Relaxed structures: Ag(111) on Li-ended LiAlO2(101) (γ-LiAlO2 structure)

The metal film is strained to fit the substrate, and the learned potential PET-MAD placed it. DFT then relaxed the substrate's upper half and the film's two nearest planes, with the rest of the film rigid.

The substrate's slab alone (12 Al, 12 Li and 24 O atoms), relaxed in r2SCAN+rVV10:
48
Lattice="0 5.1427 0 -8.0807 0 0 0 0 31.9276" pbc="T T F"
O -4.962 1.299 5.5
O -7.016 4.312 5.919
Al -6.441 0.74 6.029
O -2.26 0.897 6.5
Al -3.824 1.706 6.714
Al -2.227 4.379 6.811
O -3.62 3.436 6.876
O -7.287 1.692 7.191
Al -7.358 3.442 7.348
Li -1.046 1.598 7.747
O -0.974 3.696 7.739
O -4.386 1.087 8.312
Li -4.598 4.178 8.351
O -6.369 3.68 8.8
Li -6.155 1.641 8.861
O -1.756 1.491 9.534
Li -1.721 3.531 9.482
Al -3.392 0.911 9.765
O -3.394 4.293 9.971
O -7.113 0.866 10.343
Al -6.919 4.253 10.374
Al -0.527 1.671 10.778
O -0.321 3.424 10.824
O -4.083 1.718 11.161
Al -4.077 3.472 11.372
O -5.7 4.072 11.632
Li -5.727 0.957 11.819
O -1.094 1.081 12.338
Li -1.241 4.162 12.364
Li -2.902 1.602 12.799
O -3.05 3.651 12.789
Li -6.491 3.504 13.279
O -6.519 1.52 13.468
Al -0.053 0.893 13.75
O -0.025 4.276 13.956
O -3.843 0.853 14.352
Al -3.573 4.229 14.364
Al -5.34 1.693 14.794
O -5.077 3.44 14.789
O -0.753 1.67 15.191
Al -0.685 3.452 15.411
Li -2.405 0.9 15.624
O -2.311 4.099 15.567
Li -6.081 4.496 15.925
O -6.023 1.153 16.297
Li -7.811 0.61 16.539
O -7.669 3.877 16.696
Li -6.536 2.591 17.255

The substrate's slab alone (12 Al, 12 Li and 24 O atoms), relaxed in r2SCAN+rVV10:
48
Lattice="0 5.1427 0 -8.0807 0 0 0 0 31.9276" pbc="T T F"
O -4.962 1.299 5.5
O -7.016 4.312 5.919
Al -6.441 0.74 6.029
O -2.26 0.897 6.5
Al -3.824 1.706 6.714
Al -2.227 4.379 6.811
O -3.62 3.436 6.876
O -7.287 1.692 7.191
Al -7.358 3.442 7.348
Li -1.046 1.598 7.747
O -0.974 3.696 7.739
O -4.386 1.087 8.312
Li -4.598 4.178 8.351
O -6.369 3.68 8.8
Li -6.155 1.641 8.861
O -1.756 1.491 9.534
Li -1.721 3.531 9.482
Al -3.392 0.911 9.765
O -3.394 4.293 9.971
O -7.113 0.866 10.343
Al -6.919 4.253 10.374
Al -0.527 1.671 10.778
O -0.321 3.424 10.824
O -4.083 1.718 11.161
Al -4.077 3.472 11.372
O -5.7 4.072 11.632
Li -5.726 0.958 11.819
O -1.092 1.082 12.339
Li -1.24 4.162 12.364
Li -2.901 1.602 12.801
O -3.049 3.652 12.789
Li -6.485 3.508 13.284
O -6.515 1.521 13.47
Al -0.048 0.892 13.748
O -0.023 4.275 13.953
O -3.84 0.854 14.357
Al -3.57 4.229 14.365
Al -5.338 1.693 14.798
O -5.072 3.441 14.791
O -0.749 1.667 15.19
Al -0.681 3.45 15.406
Li -2.402 0.902 15.626
O -2.305 4.1 15.564
Li -6.047 4.488 15.963
O -6.025 1.15 16.298
Li -7.811 0.595 16.524
O -7.668 3.874 16.697
Li -6.571 2.57 17.266

The strained film alone (24 Ag atoms), relaxed in r2SCAN+rVV10:
24
Lattice="0 5.1427 0 -8.0807 0 0 0 0 31.9276" pbc="T T F"
Ag -7.072 1.219 19.134
Ag -4.379 1.219 19.134
Ag -1.685 1.219 19.134
Ag -5.725 3.79 19.134
Ag -3.032 3.79 19.134
Ag -0.338 3.79 19.134
Ag -5.725 0.264 21.504
Ag -3.031 0.264 21.504
Ag -0.337 0.264 21.504
Ag -7.071 2.835 21.504
Ag -4.378 2.835 21.504
Ag -1.684 2.835 21.504
Ag -5.722 1.868 23.856
Ag -3.029 1.868 23.856
Ag -0.335 1.868 23.856
Ag -7.069 4.439 23.856
Ag -4.375 4.439 23.856
Ag -1.682 4.439 23.856
Ag -7.069 1.011 26.209
Ag -4.375 1.011 26.209
Ag -1.682 1.011 26.209
Ag -5.722 3.582 26.209
Ag -3.029 3.582 26.209
Ag -0.335 3.582 26.209
